Relaxed structures from a DFT study of Sn on N's site at the intrinsic stacking fault on (111) in BN (F-43m)

They can include metastable forms and reference structures, such as a clean host or a free molecule. Learned potentials proposed many of the starting structures, and made any amorphous part.

A guest at one site (B132N131Sn, charge -1), relaxed in r2SCAN:
264
Lattice="7.6573 -4.4209 0 0 8.8419 0 0 0 22.9619" pbc="T T T"
B 3.831 -2.212 -0.002
B 6.383 -2.212 0.002
B -0.001 0 -0.002
B 2.553 0 -0.002
B 5.107 -0.002 -0.002
B 1.276 2.211 -0.002
B 3.826 2.209 0.002
B 6.379 2.209 -0.002
B 0 4.423 -0.002
B 2.552 4.423 -0.002
B 5.103 4.419 -0.002
B 1.276 6.634 0.002
N 3.829 -2.211 1.561
N 6.382 -2.212 1.563
N 0 0 1.561
N 2.552 0 1.561
N 5.106 -0.001 1.561
N 1.276 2.21 1.561
N 3.827 2.209 1.563
N 6.38 2.21 1.561
N 0 4.422 1.561
N 2.552 4.422 1.561
N 5.104 4.42 1.561
N 1.276 6.633 1.563
B 5.105 -2.948 2.076
B 1.276 -0.736 2.076
B 3.829 -0.737 2.075
B 6.381 -0.737 2.076
B 0 1.473 2.076
B 2.552 1.473 2.076
B 5.104 1.473 2.076
B 1.276 3.684 2.075
B 3.828 3.684 2.076
B 6.381 3.684 2.075
B 0 5.895 2.076
B 2.552 5.895 2.076
N 5.105 -2.948 3.635
N 1.276 -0.737 3.635
N 3.829 -0.737 3.634
N 6.381 -0.737 3.635
N 0 1.473 3.635
N 2.552 1.473 3.635
N 5.105 1.473 3.635
N 1.276 3.684 3.634
N 3.828 3.684 3.635
N 6.381 3.684 3.634
N 0 5.894 3.635
N 2.552 5.894 3.635
B 6.381 -3.684 4.151
B 2.552 -1.474 4.151
B 5.105 -1.474 4.151
B 1.276 0.737 4.152
B 3.828 0.737 4.151
B 6.381 0.737 4.151
B 0 2.947 4.151
B 2.552 2.947 4.151
B 5.105 2.947 4.151
B 1.276 5.157 4.151
B 3.828 5.158 4.151
B 0 7.368 4.151
N 6.381 -3.684 5.707
N 2.552 -1.474 5.707
N 5.104 -1.474 5.707
N 1.276 0.737 5.708
N 3.829 0.737 5.707
N 6.381 0.737 5.707
N 0 2.947 5.707
N 2.552 2.947 5.707
N 5.105 2.947 5.707
N 1.276 5.157 5.707
N 3.828 5.158 5.707
N 0 7.368 5.707
B 3.828 -2.211 6.226
B 6.38 -2.21 6.226
B 0 0 6.227
B 2.552 0 6.227
B 5.105 0 6.226
B 1.276 2.21 6.227
B 3.829 2.211 6.226
B 6.381 2.21 6.226
B 0 4.42 6.226
B 2.553 4.42 6.226
B 5.105 4.421 6.226
B 1.276 6.63 6.226
N 6.379 -2.21 7.78
N 2.553 -0.001 7.78
N 5.105 0 7.779
N 7.656 -0.001 7.779
N 1.276 2.211 7.78
N 3.83 2.211 7.78
N 6.381 2.21 7.779
N 2.553 4.42 7.779
N 5.105 4.421 7.779
N 1.276 6.629 7.78
N 3.828 6.631 7.779
N -0.001 8.841 7.78
B 5.103 -2.947 8.301
B 7.656 -2.947 8.301
B 3.829 -0.738 8.3
B 6.379 -0.736 8.301
B 2.554 1.474 8.301
B 5.106 1.474 8.301
B 1.276 3.685 8.3
B 3.83 3.685 8.301
B 6.38 3.683 8.3
B 0 5.893 8.301
B 2.552 5.893 8.301
B 1.276 8.103 8.301
N 7.654 -2.946 9.848
N 3.831 -0.739 9.849
N 2.556 1.475 9.848
N 1.276 3.687 9.849
N 6.378 3.682 9.849
N 1.276 8.101 9.848
N 6.379 -0.735 9.852
N 5.107 1.474 9.852
N 7.657 1.471 9.852
N 3.831 3.686 9.852
N 2.553 5.891 9.852
N 5.102 5.895 9.852
B 5.105 -1.474 10.384
B 7.656 -1.467 10.376
B 1.276 0.737 10.374
B 3.835 0.734 10.376
B 6.381 0.737 10.384
B 5.104 2.947 10.384
B 7.651 2.943 10.376
B 2.553 2.954 10.376
B 1.276 5.158 10.384
B 3.828 5.158 10.384
B 6.374 5.155 10.376
B 2.558 7.364 10.376
N 7.653 -1.459 11.93
N 1.276 0.737 11.917
N 3.843 0.733 11.93
N 7.646 2.936 11.93
N 2.556 2.962 11.93
N 6.366 5.154 11.93
N 2.563 7.357 11.93
N 5.105 -1.474 11.952
N 6.381 0.737 11.951
N 5.105 2.947 11.952
N 1.276 5.158 11.952
N 3.828 5.157 11.951
B 7.623 -2.928 12.439
B 2.586 1.493 12.439
B 1.276 8.066 12.439
B 3.829 -0.737 12.483
B 6.378 -0.733 12.486
B 5.11 1.474 12.486
B 7.655 1.469 12.486
B 1.276 3.684 12.483
B 3.831 3.688 12.486
B 6.381 3.684 12.483
B 2.555 5.89 12.486
B 5.1 5.895 12.486
N 7.608 -2.919 13.96
N 2.601 1.502 13.96
N 1.276 8.048 13.96
N 3.831 -0.738 14.058
N 6.376 -0.73 14.056
N 5.113 1.474 14.056
N 7.653 1.466 14.056
N 1.276 3.686 14.058
N 3.833 3.691 14.056
N 6.379 3.683 14.058
N 2.556 5.886 14.056
N 5.096 5.895 14.056
B 1.276 0.737 14.262
B 5.107 -1.475 14.595
B 7.652 -1.463 14.585
B 3.841 0.736 14.585
B 6.381 0.737 14.595
B 5.102 2.945 14.595
B 7.65 2.937 14.585
B 2.557 2.958 14.585
B 1.276 5.161 14.595
B 3.828 5.158 14.595
B 6.369 5.157 14.585
B 2.559 7.358 14.585
N 5.114 -1.479 16.161
N 7.612 -1.376 16.168
Sn 1.276 0.737 16.182
N 3.936 0.727 16.168
N 6.381 0.737 16.165
N 5.095 2.942 16.161
N 7.595 2.859 16.168
N 2.598 3.045 16.168
N 6.273 5.148 16.168
N 1.276 5.169 16.161
N 3.828 5.158 16.165
N 2.614 7.28 16.168
B 6.375 -2.207 16.688
B 5.149 -0.004 16.683
B 7.638 0.04 16.683
B 3.835 2.214 16.688
B 6.355 2.173 16.683
B 5.06 4.417 16.683
B 2.571 4.461 16.683
B 1.276 6.624 16.688
B 3.854 6.594 16.683
B 2.845 -0.169 16.821
B 1.276 2.548 16.821
B 7.364 4.252 16.821
N 6.384 -2.212 18.266
N 5.122 -0.007 18.278
N 7.655 0.018 18.278
N 3.826 2.209 18.266
N 6.366 2.199 18.278
N 2.554 4.439 18.278
N 5.088 4.414 18.278
N 1.276 6.634 18.266
N 3.843 6.62 18.278
N 2.618 -0.038 18.363
N 1.276 2.287 18.363
N 7.591 4.382 18.363
B 7.65 -2.943 18.803
B 3.858 -0.754 18.836
B 6.389 -0.734 18.788
B 2.56 1.478 18.803
B 5.103 1.465 18.788
B 7.65 1.479 18.788
B 1.276 3.718 18.836
B 3.82 3.687 18.788
B 6.351 3.667 18.836
B 2.559 5.9 18.788
B 5.106 5.886 18.788
B 1.276 8.096 18.803
N 7.654 -2.945 20.374
N 3.852 -0.751 20.395
N 6.387 -0.739 20.364
N 2.556 1.475 20.374
N 5.1 1.469 20.364
N 7.655 1.479 20.364
N 1.276 3.711 20.395
N 3.822 3.682 20.364
N 6.357 3.67 20.395
N 2.554 5.9 20.364
N 5.109 5.89 20.364
N 1.276 8.101 20.374
B 2.558 -1.475 20.885
B 5.116 -1.48 20.889
B 1.276 0.737 20.877
B 3.833 0.732 20.885
B 6.381 0.737 20.874
B 5.094 2.941 20.889
B 7.651 2.946 20.885
B 0.002 2.953 20.885
B 2.55 2.953 20.885
B 1.276 5.17 20.889
B 3.828 5.158 20.874
B 6.377 5.153 20.885
N 1.276 0.737 22.446
N 6.381 0.737 22.444
N 3.828 5.158 22.444
N 2.554 -1.474 22.45
N 5.112 -1.478 22.453
N 3.83 0.736 22.45
N 0 2.948 22.45
N 2.552 2.948 22.45
N 5.097 2.943 22.453
N 7.656 2.947 22.45
N 1.276 5.166 22.453
N 6.38 5.157 22.45

A guest at one site (B132N131Sn, charge -1), relaxed in r2SCAN:
264
Lattice="7.6573 -4.4209 0 0 8.8419 0 0 0 22.9619" pbc="T T T"
B 2.843 -0.166 0.107
B 1.277 2.546 0.107
B 7.368 4.255 0.107
N 6.384 -2.211 1.558
N 5.122 -0.006 1.569
N 7.655 0.019 1.569
N 3.827 2.21 1.558
N 6.367 2.2 1.569
N 2.555 4.44 1.569
N 5.089 4.415 1.569
N 1.277 6.635 1.558
N 3.843 6.621 1.569
N 2.617 -0.036 1.65
N 1.277 2.286 1.65
N 7.594 4.385 1.65
B 7.651 -2.942 2.093
B 3.858 -0.752 2.125
B 6.389 -0.733 2.079
B 2.56 1.479 2.093
B 5.104 1.466 2.079
B 7.651 1.48 2.079
B 1.277 3.718 2.125
B 3.821 3.688 2.079
B 6.353 3.669 2.125
B 2.56 5.901 2.079
B 5.106 5.887 2.079
B 1.277 8.098 2.093
N 5.11 -2.951 3.656
N 7.654 -2.944 3.664
N 3.852 -0.749 3.685
N 6.387 -0.737 3.656
N 2.556 1.477 3.664
N 5.101 1.47 3.656
N 7.656 1.48 3.656
N 1.277 3.711 3.685
N 3.823 3.684 3.656
N 6.359 3.672 3.685
N 2.555 5.901 3.656
N 1.277 8.102 3.664
B 2.558 -1.474 4.175
B 5.116 -1.479 4.18
B 1.277 0.738 4.168
B 3.833 0.734 4.175
B 6.382 0.738 4.165
B 5.095 2.942 4.18
B 7.652 2.947 4.175
B 0.002 2.954 4.175
B 2.551 2.954 4.175
B 1.277 5.171 4.18
B 3.829 5.159 4.165
B 6.378 5.155 4.175
N 6.381 -3.684 5.741
N 2.554 -1.473 5.741
N 5.112 -1.477 5.744
N 1.277 0.738 5.737
N 3.83 0.737 5.741
N 6.382 0.738 5.735
N 0.001 2.95 5.741
N 2.553 2.95 5.741
N 5.098 2.944 5.744
N 1.277 5.167 5.744
N 3.829 5.159 5.735
N -0.001 7.369 5.741
B 3.831 -2.21 6.251
B 6.384 -2.211 6.255
B 0 0.001 6.251
B 2.553 0.001 6.251
B 5.107 0 6.251
B 1.277 2.212 6.251
B 3.827 2.21 6.255
B 6.38 2.211 6.251
B 0.001 4.424 6.251
B 2.553 4.424 6.251
B 5.104 4.421 6.251
B 1.277 6.635 6.255
N 3.83 -2.21 7.814
N 6.383 -2.21 7.817
N 0.001 0.001 7.815
N 2.553 0.001 7.815
N 5.106 0.001 7.814
N 1.277 2.211 7.815
N 3.828 2.211 7.817
N 6.381 2.211 7.814
N 0 4.423 7.814
N 2.553 4.423 7.814
N 5.105 4.422 7.814
N 1.277 6.634 7.817
B 5.106 -2.947 8.329
B 1.277 -0.735 8.33
B 3.829 -0.736 8.328
B 6.382 -0.736 8.329
B 0.001 1.474 8.33
B 2.552 1.474 8.33
B 5.105 1.474 8.329
B 1.277 3.685 8.328
B 3.829 3.685 8.329
B 6.381 3.685 8.328
B 0 5.896 8.329
B 2.553 5.896 8.329
N 5.105 -2.946 9.888
N 1.277 -0.735 9.889
N 3.829 -0.736 9.888
N 6.382 -0.736 9.888
N 0.001 1.474 9.889
N 2.553 1.474 9.889
N 5.105 1.474 9.888
N 1.277 3.685 9.888
N 3.829 3.685 9.888
N 6.381 3.685 9.888
N 0 5.896 9.888
N 2.553 5.896 9.888
B 6.382 -3.683 10.41
B 2.553 -1.473 10.41
B 5.105 -1.473 10.409
B 1.277 0.738 10.411
B 3.829 0.738 10.41
B 6.382 0.738 10.41
B 0 2.948 10.41
B 2.553 2.948 10.41
B 5.105 2.948 10.409
B 1.277 5.159 10.409
B 3.829 5.159 10.41
B 0.001 7.369 10.41
N 6.381 -3.683 11.978
N 2.553 -1.473 11.978
N 5.105 -1.473 11.978
N 1.277 0.738 11.979
N 3.829 0.738 11.978
N 6.382 0.738 11.978
N 0 2.948 11.978
N 2.553 2.948 11.978
N 5.106 2.948 11.978
N 1.277 5.158 11.978
N 3.829 5.159 11.978
N 0.001 7.369 11.978
B 5.105 -2.946 12.505
B 1.277 -0.736 12.506
B 3.829 -0.736 12.505
B 6.381 -0.735 12.505
B 0 1.475 12.506
B 2.553 1.475 12.506
B 5.106 1.475 12.505
B 1.277 3.684 12.505
B 3.83 3.685 12.505
B 6.382 3.685 12.505
B 0 5.895 12.505
B 2.553 5.895 12.505
N 5.104 -2.946 14.07
N 1.277 -0.736 14.07
N 3.828 -0.735 14.068
N 6.38 -0.735 14.07
N 0 1.475 14.07
N 2.553 1.475 14.07
N 5.107 1.475 14.07
N 1.277 3.684 14.068
N 3.83 3.686 14.07
N 6.383 3.686 14.068
N 0.001 5.894 14.07
N 2.553 5.894 14.07
B 6.381 -3.682 14.594
B 2.553 -1.474 14.594
B 5.102 -1.47 14.593
B 1.277 0.738 14.596
B 3.83 0.738 14.594
B 6.382 0.738 14.597
B -0.001 2.949 14.594
B 2.554 2.949 14.594
B 5.109 2.95 14.593
B 1.277 5.154 14.593
B 3.829 5.159 14.597
B 0.001 7.368 14.594
N 6.379 -3.681 16.142
N 5.098 -1.469 16.141
N 7.655 -1.471 16.142
N 1.277 0.738 16.145
N 3.832 0.74 16.142
N 6.382 0.738 16.15
N 2.556 2.95 16.142
N 5.112 2.952 16.141
N 1.277 5.151 16.141
N 3.829 5.159 16.15
N 0.001 7.366 16.142
N 2.553 7.366 16.142
B 3.826 -2.209 16.672
B 6.37 -2.203 16.66
B 2.556 -0.001 16.667
B 5.103 0.003 16.672
B 1.277 2.215 16.667
B 3.841 2.218 16.66
B 6.385 2.212 16.672
B 0 4.419 16.672
B 2.554 4.419 16.672
B 5.108 4.424 16.672
B 7.655 4.42 16.667
B 1.277 6.619 16.66
N 6.359 -2.197 18.196
N 2.561 -0.004 18.208
N 5.103 0.005 18.228
N 7.655 -0.003 18.228
N 1.277 2.221 18.208
N 3.852 2.224 18.196
N 6.386 2.211 18.228
N 2.555 4.418 18.228
N 5.107 4.426 18.228
N 7.65 4.417 18.208
N 1.277 6.607 18.196
N 3.824 6.632 18.228
B 7.625 -2.927 18.712
B 2.586 1.493 18.712
B 1.277 8.068 18.712
B 5.099 -2.941 18.751
B 3.827 -0.734 18.754
B 6.374 -0.733 18.751
B 5.112 1.48 18.751
B 1.277 3.682 18.754
B 3.837 3.688 18.751
B 6.384 3.687 18.754
B 0.002 5.888 18.751
B 2.552 5.888 18.751
N 7.605 -2.916 20.218
N 2.606 1.505 20.218
N 1.277 8.045 20.218
N 5.096 -2.943 20.312
N 3.829 -0.736 20.318
N 6.374 -0.73 20.312
N 5.114 1.478 20.312
N 7.656 1.465 20.312
N 1.277 3.685 20.318
N 3.837 3.691 20.312
N 6.381 3.685 20.318
N 2.554 5.886 20.312
B 1.277 0.738 20.488
B 5.106 -1.473 20.849
B 7.65 -1.461 20.839
B 3.843 0.739 20.839
B 6.382 0.738 20.845
B 5.105 2.948 20.849
B 7.651 2.936 20.839
B 2.561 2.96 20.839
B 1.277 5.16 20.849
B 3.829 5.159 20.845
B 6.367 5.159 20.839
B 2.559 7.356 20.839
N 5.114 -1.478 22.416
N 7.611 -1.374 22.423
Sn 1.277 0.738 22.416
N 3.938 0.729 22.423
N 6.382 0.738 22.418
N 5.096 2.943 22.416
N 7.596 2.859 22.423
N 2.6 3.046 22.423
N 1.277 5.169 22.416
N 3.829 5.159 22.418
N 6.273 5.15 22.423
N 2.615 7.28 22.423
B 6.374 -2.205 22.943
B 5.15 -0.002 22.937
B 7.638 0.042 22.937
B 3.837 2.216 22.943
B 6.356 2.174 22.937
B 5.06 4.419 22.937
B 2.573 4.463 22.937
B 1.277 6.623 22.943
B 3.854 6.595 22.937

A guest at one site (B132N131Sn, charge -1), relaxed in r2SCAN:
264
Lattice="7.6573 -4.4209 0 0 8.8419 0 0 0 22.9619" pbc="T T T"
N 3.84 -2.216 1.538
N 6.336 -2.112 1.545
Sn 0.002 0 1.538
N 2.663 -0.009 1.545
N 5.107 0 1.54
N 6.321 2.121 1.545
N 3.822 2.205 1.538
N 1.325 2.308 1.545
N 0.002 4.431 1.538
N 2.554 4.421 1.54
N 4.998 4.412 1.545
N 1.34 6.542 1.545
B 5.099 -2.943 2.065
B 3.876 -0.74 2.059
B 6.363 -0.696 2.059
B 5.082 1.436 2.059
B 2.562 1.478 2.065
B 1.298 3.725 2.059
B 3.786 3.681 2.059
B 0.002 5.885 2.065
B 2.58 5.857 2.059
B 1.568 -0.904 2.191
B 0.002 1.808 2.191
B 6.093 3.517 2.191
N 5.109 -2.949 3.642
N 2.552 1.472 3.642
N 0.002 5.897 3.642
N 1.343 -0.774 3.734
N 3.847 -0.744 3.653
N 6.381 -0.719 3.653
N 0.002 1.548 3.734
N 5.093 1.462 3.653
N 6.319 3.647 3.734
N 1.281 3.702 3.653
N 3.814 3.677 3.653
N 2.569 5.883 3.653
B 6.376 -3.68 4.176
B 2.583 -1.49 4.209
B 5.115 -1.47 4.163
B 1.285 0.741 4.176
B 3.83 0.728 4.163
B 6.376 0.742 4.163
B 5.078 2.931 4.209
B 0.002 2.98 4.209
B 2.547 2.95 4.163
B 3.832 5.149 4.163
B 1.285 5.163 4.163
B 0.002 7.36 4.176
N 6.38 -3.682 5.747
N 5.113 -1.475 5.739
N 1.282 0.739 5.747
N 3.827 0.732 5.739
N 6.382 0.742 5.739
N 2.549 2.946 5.739
N 1.28 5.163 5.739
N 3.835 5.153 5.739
N 0.002 7.364 5.747
N 2.577 -1.487 5.768
N 5.084 2.934 5.768
N 0.002 2.973 5.768
B 5.107 0 6.249
B 2.554 4.421 6.249
B 3.841 -2.217 6.264
B 6.385 -2.205 6.259
B 0.002 0 6.252
B 2.558 -0.004 6.259
B 1.277 2.216 6.259
B 3.82 2.204 6.264
B 6.378 2.209 6.259
B 0.002 4.433 6.264
B 5.103 4.417 6.259
B 1.284 6.63 6.259
N 3.838 -2.215 7.827
N 6.383 -2.209 7.825
N 0.002 0 7.821
N 2.555 -0.001 7.825
N 5.107 0 7.819
N 1.278 2.212 7.825
N 3.824 2.206 7.827
N 6.382 2.21 7.825
N 0.002 4.429 7.827
N 2.554 4.421 7.819
N 5.106 4.42 7.825
N 1.279 6.631 7.825
B 5.109 -2.949 8.339
B 1.279 -0.737 8.334
B 3.832 -0.738 8.335
B 6.383 -0.735 8.335
B 0.002 1.474 8.334
B 2.552 1.472 8.339
B 5.105 1.473 8.335
B 1.278 3.686 8.335
B 3.829 3.683 8.335
B 6.383 3.684 8.334
B 0.002 5.897 8.339
B 2.556 5.894 8.335
N 5.108 -2.948 9.9
N 1.278 -0.737 9.898
N 3.832 -0.737 9.897
N 6.383 -0.736 9.897
N 0.002 1.473 9.898
N 2.553 1.473 9.9
N 5.106 1.473 9.897
N 1.278 3.685 9.897
N 3.83 3.684 9.897
N 6.383 3.684 9.898
N 0.002 5.896 9.9
N 2.555 5.894 9.897
B 6.384 -3.684 10.418
B 2.555 -1.474 10.416
B 5.107 -1.474 10.417
B 1.278 0.736 10.418
B 3.83 0.736 10.417
B 6.383 0.737 10.417
B 0.002 2.947 10.416
B 2.554 2.947 10.417
B 5.107 2.947 10.416
B 1.278 5.158 10.417
B 3.831 5.157 10.417
B 0.002 7.369 10.418
N 6.383 -3.684 11.989
N 2.555 -1.474 11.988
N 5.107 -1.474 11.989
N 1.278 0.737 11.989
N 3.831 0.737 11.989
N 6.383 0.737 11.989
N 0.002 2.947 11.988
N 2.554 2.947 11.989
N 5.107 2.947 11.988
N 1.278 5.158 11.989
N 3.831 5.158 11.989
N 0.002 7.368 11.989
B 5.107 -2.947 12.514
B 1.278 -0.737 12.513
B 3.831 -0.737 12.513
B 6.383 -0.737 12.513
B 0.002 1.473 12.513
B 2.554 1.473 12.514
B 5.107 1.473 12.513
B 1.278 3.684 12.513
B 3.831 3.684 12.513
B 6.383 3.684 12.513
B 0.002 5.894 12.514
B 2.554 5.894 12.513
N 5.107 -2.947 14.081
N 1.278 -0.737 14.081
N 3.831 -0.737 14.081
N 6.383 -0.737 14.081
N 0.002 1.473 14.081
N 2.555 1.474 14.081
N 5.107 1.474 14.081
N 1.278 3.684 14.081
N 3.831 3.684 14.081
N 6.383 3.684 14.081
N 0.002 5.894 14.081
N 2.554 5.894 14.081
B 6.383 -3.684 14.604
B 2.554 -1.473 14.603
B 5.106 -1.473 14.604
B 1.278 0.737 14.604
B 3.831 0.737 14.604
B 6.383 0.736 14.604
B 0.002 2.946 14.603
B 2.555 2.948 14.604
B 5.108 2.948 14.603
B 1.278 5.157 14.604
B 3.83 5.158 14.604
B 0.002 7.368 14.604
N 6.383 -3.684 16.156
N 2.553 -1.473 16.153
N 5.106 -1.473 16.156
N 1.279 0.737 16.156
N 3.832 0.737 16.156
N 6.383 0.735 16.156
N 0.002 2.946 16.153
N 2.556 2.948 16.156
N 5.108 2.948 16.153
N 1.278 5.156 16.156
N 3.829 5.158 16.156
N 0.002 7.368 16.156
B 3.827 -2.208 16.676
B 6.382 -2.21 16.677
B 0.002 0 16.679
B 2.555 0 16.677
B 5.107 0 16.68
B 1.279 2.211 16.677
B 3.834 2.213 16.676
B 6.383 2.209 16.677
B 0.002 4.416 16.676
B 2.554 4.421 16.68
B 5.106 4.421 16.677
B 1.278 6.63 16.677
N 3.824 -2.207 18.225
N 6.38 -2.209 18.226
N 0.002 0 18.229
N 2.557 0.002 18.226
N 5.107 0 18.234
N 1.281 2.212 18.226
N 3.838 2.214 18.225
N 6.383 2.207 18.226
N 0.002 4.413 18.225
N 2.554 4.421 18.234
N 5.104 4.423 18.226
N 1.278 6.628 18.226
B 5.095 -2.941 18.743
B 2.566 1.48 18.743
B 0.002 5.881 18.743
B 1.281 -0.739 18.75
B 3.828 -0.735 18.756
B 6.382 -0.74 18.756
B 0.002 1.477 18.75
B 5.11 1.474 18.756
B 1.279 3.681 18.756
B 3.833 3.686 18.756
B 6.38 3.682 18.75
B 2.551 5.895 18.756
N 5.085 -2.935 20.28
N 1.286 -0.742 20.292
N 3.829 -0.733 20.312
N 6.381 -0.741 20.312
N 0.002 1.483 20.292
N 2.577 1.486 20.28
N 5.112 1.473 20.312
N 1.281 3.68 20.312
N 3.833 3.688 20.312
N 6.375 3.679 20.292
N 0.002 5.869 20.28
N 2.55 5.894 20.312
B 6.351 -3.665 20.796
B 2.552 -1.472 20.838
B 5.099 -1.471 20.835
B 3.837 0.742 20.835
B 6.384 0.729 20.835
B 1.311 0.755 20.796
B 0.002 2.944 20.838
B 2.562 2.95 20.835
B 5.11 2.949 20.838
B 1.277 5.15 20.835
B 3.825 5.163 20.835
B 0.002 7.33 20.796
N 6.33 -3.654 22.302
N 1.331 0.767 22.301
N 0.002 7.307 22.302
N 2.555 -1.474 22.402
N 5.099 -1.468 22.396
N 3.84 0.74 22.396
N 6.382 0.727 22.396
N 0.002 2.947 22.402
N 5.107 2.947 22.402
N 2.562 2.953 22.396
N 1.28 5.148 22.396
N 3.822 5.161 22.396
B 0.002 0 22.571
B 3.831 -2.211 22.933
B 6.375 -2.199 22.922
B 2.569 0.001 22.922
B 5.107 0 22.929
B 1.286 2.222 22.922
B 3.83 2.21 22.933
B 6.377 2.198 22.922
B 0.002 4.422 22.933
B 2.555 4.421 22.929
B 5.093 4.422 22.922
B 1.285 6.618 22.922
